Relaxed structures: Pm-3m YbIn(110) on Fm-3m Cu(100)

2 cells of YbIn(110) on 6 of Cu(100), with [1-10] along [011]; the film is strained by +1.2% and −4.6% in the plane and −0.4% along its normal. The learned potential PET-MAD placed the film on the substrate, for up to three pairs of terminations. DFT then relaxed up to 6 Å on each side of the interface, with the rest of the substrate held and the rest of the film rigid, and the same atoms of each slab alone.

The interface (42 Cu, 10 In and 10 Yb atoms), relaxed in r2SCAN+rVV10:
62
Lattice="5.0479 0 0 0 7.5718 0 0 0 38.4" pbc="T T F"
Cu 0 2.523 7.098
Cu 2.524 2.523 7.098
Cu 0 5.047 7.098
Cu 2.524 5.047 7.098
Cu 0 7.57 7.098
Cu 2.524 7.57 7.098
Cu 1.261 1.261 8.816
Cu 3.785 1.261 8.816
Cu 1.261 3.784 8.816
Cu 3.785 3.784 8.816
Cu 1.261 6.308 8.816
Cu 3.785 6.308 8.816
Cu 0.001 0.001 10.594
Cu 2.525 0.001 10.594
Cu 0.001 2.525 10.594
Cu 2.525 2.525 10.594
Cu 0.001 5.049 10.594
Cu 2.525 5.049 10.594
Cu 1.262 1.262 12.348
Cu 3.786 1.262 12.348
Cu 1.262 3.786 12.348
Cu 3.786 3.786 12.348
Cu 1.262 6.31 12.348
Cu 3.786 6.31 12.348
Cu 2.526 0.005 14.133
Cu 5.046 0.005 14.133
Cu 2.526 2.52 14.133
Cu 5.046 2.52 14.133
Cu 0 5.048 14.119
Cu 2.524 5.048 14.119
Cu 1.262 1.262 15.929
Cu 3.786 1.262 15.922
Cu 1.262 3.785 15.882
Cu 3.786 3.8 15.905
Cu 1.262 6.311 15.883
Cu 3.786 6.297 15.905
Cu 2.548 2.542 17.677
Cu 5.026 2.54 17.677
Cu 0.018 5.047 17.679
Cu 2.506 5.049 17.679
Cu 2.547 7.557 17.677
Cu 5.024 7.555 17.677
In 1.262 3.325 19.848
In 1.262 6.778 19.849
Yb 3.787 1.265 20.043
Yb 3.787 5.052 20.222
Yb 1.263 1.266 22.562
Yb 1.263 5.052 22.671
In 3.787 3.125 22.826
In 3.787 6.979 22.826
Yb 3.796 1.266 25.415
In 1.272 3.159 25.415
Yb 3.796 5.052 25.415
In 1.272 6.945 25.415
Yb 1.271 1.265 28.007
Yb 1.271 5.051 28.007
In 3.792 3.158 28.526
In 3.792 6.944 28.526
In 1.277 3.155 30.661
In 1.277 6.941 30.661
Yb 3.799 1.264 31.277
Yb 3.799 5.05 31.277

The strained slab of Pm-3m YbIn(110) alone (10 In and 10 Yb atoms), relaxed in r2SCAN+rVV10:
20
Lattice="5.0479 0 0 0 7.5718 0 0 0 25.6" pbc="T T F"
Yb 3.808 1.267 7.261
Yb 3.808 5.053 7.261
In 1.284 3.161 7.491
In 1.284 6.946 7.49
In 3.807 3.16 9.967
In 3.807 6.947 9.967
Yb 1.284 1.268 10.144
Yb 1.284 5.053 10.145
Yb 3.806 1.268 12.769
In 1.282 3.161 12.769
Yb 3.806 5.054 12.769
In 1.282 6.947 12.769
Yb 1.281 1.266 15.361
Yb 1.281 5.052 15.361
In 3.802 3.16 15.88
In 3.802 6.946 15.88
In 1.287 3.156 18.015
In 1.287 6.942 18.015
Yb 3.809 1.266 18.631
Yb 3.809 5.052 18.631
